Relaxed structures from a DFT study of gaseous RuOBr2; name: dibromooxoruthenium

They can include metastable forms and fragments. An ion may have rearranged or come apart. Learned potentials proposed many of the starting structures.

The neutral form of RuOBr2 (2 Br, 1 O and 1 Ru atoms, singlet), relaxed in ωB97X-D3(BJ):
4
pbc="F F F"
Ru 0.071 -0.252 0.049
O 0.492 -1.754 0.347
Br -2.106 0.563 0.168
Br 1.544 1.443 -0.563

The cation of RuOBr2 (2 Br, 1 O and 1 Ru atoms, charge +1, doublet), relaxed in ωB97X-D3(BJ):
4
pbc="F F F"
Ru 0.059 -0.221 0.043
O 0.456 -1.725 0.329
Br -2.045 0.566 0.163
Br 1.531 1.38 -0.535

The anion of RuOBr2 (2 Br, 1 O and 1 Ru atoms, charge -1, doublet), relaxed in ωB97X-D3(BJ):
4
pbc="F F F"
Ru 0.056 -0.205 0.038
O 0.482 -1.76 0.321
Br -2.252 0.512 0.217
Br 1.714 1.453 -0.576
